Relaxed point defects in Rb2U2O7 (P21/c)

Each is one defect in a periodic cell, named by the atoms that it adds and removes. Nearby atoms may have rearranged, and its site needn't be the most stable one. Unless it was free, the lattice is the bulk crystal's, which may come from another functional.

N in place of one O atom (NO41Rb12U12, charge +1), loosely relaxed in r2SCAN:
66
Lattice="-2.2512 -8.0455 6.6171 7.3816 -8.0455 0.0085 5.1304 8.0455 6.6256" pbc="T T T"
O 4.969 -5.091 1.094
U 6.854 -8.806 1.668
U 6.736 -5.126 1.72
Rb 3.062 -3.062 1.853
O 8.5 -5.271 2.333
O 1.234 -0.787 2.255
O 6.235 -6.888 2.823
O 6.29 -3.468 3.108
O 6.228 -9.192 3.736
O 6.14 -1.039 4.054
O 4.023 1.046 4.103
O 3.864 -7.202 4.344
O 3.998 -10.801 4.387
O 3.897 5.053 4.543
O 3.93 -2.869 4.609
U 5.765 1.027 4.733
Rb 2.061 -4.925 4.838
U 5.635 -7.212 4.909
U 5.754 -10.843 5.022
Rb 9.4 -5.053 4.966
Rb 9.412 -0.911 5.01
Rb 2.093 -0.847 5.023
Rb 1.916 -9.079 5.145
U 5.694 -2.957 5.161
O 0.14 -6.857 5.269
O 7.512 1.159 5.34
O 7.402 -7.071 5.472
O 0.158 -2.848 5.567
O 7.464 -3.015 5.706
O 5.307 -5.183 5.86
O 5.208 2.871 6.027
O 5.187 -12.562 6.318
O 5.225 -8.773 6.347
O 5.151 -0.162 6.5
O 5.09 -15.352 6.783
N 5.063 -11.369 7.116
O 5.017 -2.951 7.401
O 4.955 5.228 7.367
O 2.875 -5.016 7.519
O 10.143 -4.917 7.652
O 10.226 -0.911 7.705
O 2.764 -1.171 7.843
O 2.775 -9.295 7.89
Rb 0.947 -7.031 8.044
U 4.636 -5.057 8.127
Rb 8.225 -7.176 8.184
Rb 8.163 0.95 8.185
U 4.533 3.084 8.194
Rb 0.821 -3.222 8.335
Rb 8.224 -2.951 8.373
U 4.53 -1.01 8.403
U 4.527 -9.342 8.467
O 6.406 -5.128 8.707
O 6.298 2.971 8.75
O 6.291 -9.283 9.018
O 4.291 -7.086 8.965
O 6.272 -0.973 9.056
O 4.142 1.053 9.093
O 3.988 -4.335 10.089
O 3.916 3.395 10.297
O 9.131 -6.873 10.796
O 3.782 -1.044 10.777
U 3.528 1.157 11.288
Rb 7.209 -4.864 11.528
U 3.396 -3.118 11.774
O 5.152 -3.098 12.389

N in place of one O atom (NO41Rb12U12, charge +3), loosely relaxed in r2SCAN:
66
Lattice="-2.2512 -8.0455 6.6171 7.3816 -8.0455 0.0085 5.1304 8.0455 6.6256" pbc="T T T"
O 4.98 -5.028 1.077
U 6.867 -8.803 1.634
U 6.673 -5.164 1.836
Rb 3.023 -3.009 1.866
O 1.229 -0.747 2.244
O 8.463 -5.188 2.341
O 6.164 -6.882 2.872
O 6.258 -3.467 3.106
O 6.25 -9.175 3.721
O 6.119 -0.996 3.963
O 4.037 1.133 4.083
O 4.033 -10.851 4.409
O 3.838 -7.219 4.425
O 3.904 -2.815 4.631
O 3.928 5 4.557
U 5.765 1.099 4.724
U 5.812 -10.802 4.932
Rb 2.087 -4.937 4.863
U 5.596 -7.191 4.99
Rb 9.359 -5.021 5.023
Rb 9.412 -0.935 4.997
Rb 2.099 -0.773 5.016
Rb 1.882 -9.12 5.094
U 5.652 -2.863 5.19
O 0.138 -6.894 5.265
O 7.501 1.143 5.341
O 7.36 -7.051 5.516
O 0.152 -2.849 5.61
O 7.415 -2.929 5.709
O 5.281 -5.158 5.87
O 5.209 2.836 6.101
O 5.187 -12.644 6.308
O 5.257 -8.913 6.3
O 5.16 -0.298 6.387
O 5.086 -15.302 6.816
N 5.065 -11.559 6.98
O 4.998 5.25 7.345
O 4.995 -2.944 7.447
O 2.882 -4.988 7.558
O 10.158 -4.866 7.693
O 10.245 -0.908 7.686
O 2.786 -9.297 7.828
O 2.774 -1.125 7.809
Rb 0.95 -7.002 8.029
U 4.644 -5.039 8.137
Rb 8.238 -7.147 8.201
Rb 8.177 0.973 8.195
U 4.545 3.115 8.226
Rb 0.945 -3.175 8.403
Rb 8.214 -2.92 8.366
U 4.543 -0.972 8.353
U 4.504 -9.269 8.491
O 6.412 -5.098 8.702
O 4.361 -7.12 8.811
O 6.304 2.989 8.781
O 6.281 -9.342 8.982
O 6.279 -0.921 9.005
O 4.139 1.072 9.096
O 3.967 -4.641 10.236
O 3.946 3.455 10.323
O 3.8 -1.084 10.746
O 9.142 -6.923 10.813
U 3.54 1.072 11.271
Rb 7.166 -4.925 11.473
U 3.418 -3.181 11.782
O 5.169 -3.151 12.376

N in place of one O atom (NO41Rb12U12, atomic moments summing to 0.7 μB), loosely relaxed in r2SCAN:
66
Lattice="-2.2512 -8.0455 6.6171 7.3816 -8.0455 0.0085 5.1304 8.0455 6.6256" pbc="T T T"
O 5.047 -4.99 0.882
U 6.814 -5.027 1.486
Rb 3.136 -3.056 1.812
U 6.81 -9.051 1.852
O 1.199 -0.985 2.438
O 6.41 -6.955 2.578
O 6.229 -4.124 3.358
O 6.112 -1.117 4.031
O 6.114 -9.157 4.057
O 3.943 -7.065 4.187
O 3.922 0.962 4.208
O 3.903 -10.997 4.578
O 3.906 -2.92 4.572
O 3.914 5.131 4.595
U 5.712 -7.043 4.783
Rb 1.996 -4.99 4.793
Rb 9.38 -4.973 4.805
U 5.695 0.973 4.801
U 5.687 -11.126 5.121
Rb 2.015 -9.004 5.111
U 5.679 -3.049 5.145
Rb 1.988 -0.971 5.138
Rb 9.381 -0.963 5.132
O 0.092 -6.959 5.365
O 7.484 -6.93 5.355
O 7.468 1.089 5.373
O 7.452 -3.059 5.735
O 0.052 -3.09 5.782
O 5.262 -13.211 5.901
O 5.266 -5.12 5.905
O 5.276 2.906 5.892
O 5.13 0.017 6.642
O 5.135 7.99 6.615
O 5.127 -7.897 6.672
N 4.936 -10.921 7.329
O 4.991 -2.901 7.338
O 5.01 5.12 7.349
O 2.81 -4.997 7.488
O 10.203 -5.002 7.501
O 2.791 -9.121 7.857
O 2.791 -1.088 7.885
O 10.171 -1.128 7.898
Rb 0.853 -7.079 8.124
Rb 8.257 -7.081 8.117
U 4.58 -4.997 8.085
Rb 8.264 0.938 8.12
U 4.594 3.024 8.081
Rb 8.262 -3.077 8.433
U 4.554 -8.95 8.464
Rb 0.953 -3.074 8.464
U 4.562 -0.981 8.465
O 6.346 -13.116 8.653
O 6.348 -5.119 8.669
O 6.365 2.902 8.655
O 6.338 -9.03 9.03
O 6.336 -0.976 9.052
O 4.133 -6.898 9.245
O 4.152 1.112 9.221
O 3.99 -3.999 9.912
O 4.029 4.026 9.908
O 3.875 -1.124 10.65
O 9.065 -7.1 10.818
Rb 7.121 -5.003 11.422
U 3.452 0.959 11.412
U 3.439 -3.042 11.77
O 5.213 -3.061 12.352

N in place of one O atom (NO41Rb12U12, charge +2, atomic moments summing to 0.7 μB), loosely relaxed in r2SCAN:
66
Lattice="-2.2512 -8.0455 6.6171 7.3816 -8.0455 0.0085 5.1304 8.0455 6.6256" pbc="T T T"
O 4.993 -5.035 1.08
U 6.856 -8.804 1.636
U 6.707 -5.146 1.803
Rb 3.045 -3.028 1.863
O 1.222 -0.769 2.25
O 8.475 -5.241 2.382
O 6.18 -6.893 2.834
O 6.259 -3.49 3.149
O 6.213 -9.202 3.7
O 6.131 -0.998 3.969
O 4.032 1.117 4.08
O 4.006 -10.855 4.432
O 3.835 -7.199 4.384
O 3.926 5.004 4.533
O 3.905 -2.817 4.631
U 5.763 1.082 4.725
U 5.6 -7.188 4.947
Rb 2.068 -4.917 4.865
U 5.786 -10.824 4.969
Rb 9.361 -5.016 5.025
Rb 9.414 -0.931 4.984
Rb 2.096 -0.783 5.017
Rb 1.888 -9.11 5.097
U 5.659 -2.864 5.189
O 0.149 -6.887 5.254
O 7.501 1.143 5.347
O 7.367 -7.055 5.483
O 0.157 -2.82 5.582
O 7.421 -2.922 5.731
O 5.284 -5.171 5.88
O 5.196 2.83 6.099
O 5.237 -8.837 6.304
O 5.26 -12.553 6.381
O 5.151 -0.312 6.382
O 5.107 -15.338 6.778
N 5.118 -11.434 7.105
O 4.986 5.245 7.331
O 4.986 -2.953 7.46
O 2.873 -5.003 7.555
O 10.146 -4.865 7.692
O 10.235 -0.905 7.667
O 2.79 -9.309 7.829
O 2.761 -1.139 7.824
Rb 0.939 -7.022 8.028
U 4.641 -5.053 8.134
Rb 8.229 -7.15 8.186
Rb 8.182 0.983 8.188
U 4.536 3.118 8.23
Rb 0.884 -3.203 8.359
Rb 8.216 -2.918 8.389
U 4.534 -0.981 8.365
U 4.521 -9.282 8.465
O 6.41 -5.103 8.711
O 4.353 -7.117 8.816
O 6.3 2.995 8.781
O 6.295 -9.314 8.977
O 6.279 -0.921 9.003
O 4.139 1.071 9.083
O 3.961 -4.637 10.235
O 3.93 3.418 10.329
O 3.815 -1.089 10.729
O 9.144 -6.924 10.8
U 3.542 1.098 11.273
Rb 7.195 -4.922 11.5
U 3.413 -3.181 11.774
O 5.165 -3.154 12.376
